Relaxed crystal structures

Sr2Cu2HfSe5 (C2/m), relaxed in r2SCAN:
{"group": "C2/m", "cell": {"a": 13.533, "b": 4.029, "c": 9.55, "beta": 116.2}, "sites": [["Sr", "4i", 0.1711, 0, 0.7037], ["Cu", "4i", 0.446, 0, 0.7132], ["Hf", "2a", 0, 0, 0], ["Se", "2d", 0, 0.5, 0.5], ["Se", "4i", 0.155, 0, 0.2978], ["Se", "4i", 0.3822, 0, 0.0531]]}

Tl2SrSe2 (R-3m), relaxed in r2SCAN:
{"group": "R-3m", "cell": {"a": 4.424, "c": 28.82}, "sites": [["Tl", "6c", 0, 0, 0.2123], ["Sr", "3a", 0, 0, 0], ["Se", "6c", 0, 0, 0.3957]]}

LiSrYS3 (Cmcm), relaxed in r2SCAN:
{"group": "Cmcm", "cell": {"a": 4.003, "b": 13.014, "c": 10.274}, "sites": [["Sr", "4c", 0, 0.2506, 0.25], ["Li", "4c", 0, 0.5235, 0.25], ["Y", "4a", 0, 0, 0], ["S", "4c", 0, 0.9228, 0.25], ["S", "8f", 0, 0.366, 0.5684]]}

Tl2SrSe2 (P-3m1), relaxed in r2SCAN:
{"group": "P-3m1", "cell": {"a": 4.385, "c": 9.993}, "sites": [["Sr", "1a", 0, 0, 0], ["Se", "2d", "1/3", "2/3", 0.1814], ["Tl", "2d", "1/3", "2/3", 0.646]]}
